Relaxed crystal structures

LaAuI (P-3m1), relaxed in vdW-DF-cx:
{"group": "P-3m1", "cell": {"a": 4.763, "c": 10.315}, "sites": [["La", "2c", 0, 0, 0.1585], ["Au", "2d", "1/3", "2/3", 0.0004], ["I", "2d", "1/3", "2/3", 0.6568]]}

LaI2 (P-3m1), relaxed in vdW-DF-cx:
{"group": "P-3m1", "cell": {"a": 4.196, "c": 7.528}, "sites": [["La", "1a", 0, 0, 0], ["I", "2d", "1/3", "2/3", 0.2807]]}

LaBr (P-3m1), relaxed in vdW-DF-cx:
{"group": "P-3m1", "cell": {"a": 4.028, "c": 10.67}, "sites": [["La", "2d", "1/3", "2/3", 0.1373], ["Br", "2c", 0, 0, 0.3215]]}

La2GaI2 (P-3m1), relaxed in vdW-DF-cx:
{"group": "P-3m1", "cell": {"a": 4.252, "c": 11.442}, "sites": [["Ga", "1a", 0, 0, 0], ["La", "2d", "1/3", "2/3", 0.1667], ["I", "2d", "1/3", "2/3", 0.6488]]}

LaRuI (P-3m1), relaxed in vdW-DF-cx:
{"group": "P-3m1", "cell": {"a": 4.25, "c": 11.794}, "sites": [["La", "2c", 0, 0, 0.172], ["Ru", "2d", "1/3", "2/3", 0.0082], ["I", "2d", "1/3", "2/3", 0.6422]]}

LaRhI (P-3m1), relaxed in vdW-DF-cx:
{"group": "P-3m1", "cell": {"a": 4.347, "c": 11.361}, "sites": [["La", "2c", 0, 0, 0.1635], ["Rh", "2d", "1/3", "2/3", 0.003], ["I", "2d", "1/3", "2/3", 0.6473]]}

La2RhRuI2 (P-3m1), relaxed in vdW-DF-cx:
{"group": "P-3m1", "cell": {"a": 4.31, "c": 23.068}, "sites": [["La", "2c", 0, 0, 0.1663], ["La", "2c", 0, 0, 0.3338], ["Ru", "2d", "1/3", "2/3", 0.2507], ["Rh", "2d", "1/3", "2/3", 0.7511], ["I", "2d", "1/3", "2/3", 0.0724], ["I", "2d", "1/3", "2/3", 0.5725]]}

La2PtI2 (P-3m1), relaxed in vdW-DF-cx:
{"group": "P-3m1", "cell": {"a": 4.22, "c": 11.172}, "sites": [["Pt", "1a", 0, 0, 0], ["La", "2d", "1/3", "2/3", 0.149], ["I", "2d", "1/3", "2/3", 0.6519]]}

La2IrI2 (P-3m1), relaxed in vdW-DF-cx:
{"group": "P-3m1", "cell": {"a": 4.21, "c": 11.01}, "sites": [["Ir", "1a", 0, 0, 0], ["La", "2d", "1/3", "2/3", 0.1447], ["I", "2d", "1/3", "2/3", 0.6537]]}

La2RhI2 (P-3m1), relaxed in vdW-DF-cx:
{"group": "P-3m1", "cell": {"a": 4.192, "c": 11.071}, "sites": [["Rh", "1a", 0, 0, 0], ["La", "2d", "1/3", "2/3", 0.1456], ["I", "2d", "1/3", "2/3", 0.6531]]}

LaOsI (P-3m1), relaxed in vdW-DF-cx:
{"group": "P-3m1", "cell": {"a": 4.27, "c": 11.894}, "sites": [["La", "2c", 0, 0, 0.1737], ["Os", "2d", "1/3", "2/3", 0.0063], ["I", "2d", "1/3", "2/3", 0.6422]]}
